Relaxed structures from a DFT study of interstitial S inside the layer in free-standing monolayer WS2 (2H) under 4% biaxial tension

They can include metastable forms and reference structures, such as a clean host or a free molecule. Learned potentials proposed many of the starting structures, and made any amorphous part.

A slab (S73W36, charge -2), relaxed in rev-vdW-DF2:
109
Lattice="19.801 0 0 -9.9005 17.1482 0 0 0 19" pbc="T T F"
S -7.486 15.754 7.558
S -0.162 2.141 7.902
S -1.716 4.913 7.941
S -3.147 13.249 7.937
S 4.787 16.178 7.94
S 7.965 16.218 7.902
S 3.197 1.776 8.035
S 6.577 1.891 7.97
S 9.868 1.912 7.968
S 13.132 1.93 7.968
S 16.399 1.964 7.995
S 4.914 4.717 7.976
S 1.613 4.795 7.97
S 8.216 4.769 7.97
S 11.505 4.79 7.969
S 14.795 4.81 7.968
S 0.015 7.648 7.955
S 3.308 7.611 7.968
S 6.595 7.625 7.97
S 9.878 7.648 7.97
S 13.178 7.647 7.968
S -3.299 7.655 7.955
S -4.868 10.424 7.953
S -1.586 10.45 7.954
S 1.682 10.461 7.958
S 4.963 10.477 7.968
S 8.273 10.534 7.976
S 11.551 10.506 7.97
S -6.375 13.171 7.972
S 0.058 13.297 7.954
S 3.285 13.311 7.955
S 6.554 13.353 7.97
S 9.961 13.492 8.035
S -4.694 16.084 7.972
S -1.561 16.152 7.953
S 1.621 16.178 7.955
W 13.111 0.004 9.499
W 19.076 0.419 9.501
W 4.9 2.8 9.5
W 1.489 2.913 9.499
W 8.219 2.859 9.499
W 11.498 2.88 9.499
W 14.766 2.907 9.499
W -1.751 3.077 9.499
W 3.281 5.708 9.499
W 6.568 5.709 9.499
W 9.862 5.738 9.499
W -0.035 5.781 9.499
W 13.155 5.75 9.499
W 16.453 5.792 9.499
W -4.933 8.566 9.499
W -1.628 8.577 9.499
W 1.666 8.574 9.499
W 4.952 8.573 9.499
W 8.24 8.605 9.499
W 11.534 8.601 9.499
W -6.501 11.323 9.499
W -3.211 11.378 9.499
W 0.048 11.404 9.499
W 3.308 11.419 9.499
W 6.598 11.452 9.499
W 9.926 11.504 9.499
W -7.925 14.247 9.5
W -4.73 14.163 9.499
W -1.559 14.239 9.499
W 1.659 14.269 9.499
W 4.877 14.288 9.499
W 8.122 14.403 9.499
S -8.766 16.493 9.503
W -6.4 16.888 9.5
W -3.156 17.117 9.499
W 0.016 17.137 9.499
W 6.361 17.126 9.499
S 3.196 1.776 10.963
S 6.578 1.891 11.029
S 9.868 1.912 11.031
S 13.132 1.93 11.03
S 16.399 1.964 11.003
S 4.914 4.717 11.022
S 1.613 4.796 11.028
S 8.216 4.769 11.029
S 11.505 4.79 11.03
S 14.795 4.81 11.03
S 0.015 7.648 11.043
S 3.308 7.611 11.031
S 6.595 7.625 11.029
S 9.878 7.648 11.029
S 13.179 7.647 11.031
S -3.299 7.655 11.043
S -4.868 10.424 11.045
S -1.586 10.45 11.044
S 1.682 10.461 11.04
S 4.963 10.478 11.031
S 8.273 10.534 11.022
S 11.552 10.506 11.029
S -6.374 13.171 11.026
S 0.058 13.297 11.044
S 3.285 13.311 11.043
S 6.554 13.353 11.028
S 9.96 13.492 10.963
S -4.693 16.083 11.026
S -1.561 16.152 11.045
S 1.621 16.178 11.043
S -0.163 2.142 11.097
S -1.717 4.914 11.058
S -3.147 13.249 11.06
S 4.787 16.178 11.058
S 7.964 16.218 11.097
S -7.483 15.753 11.442
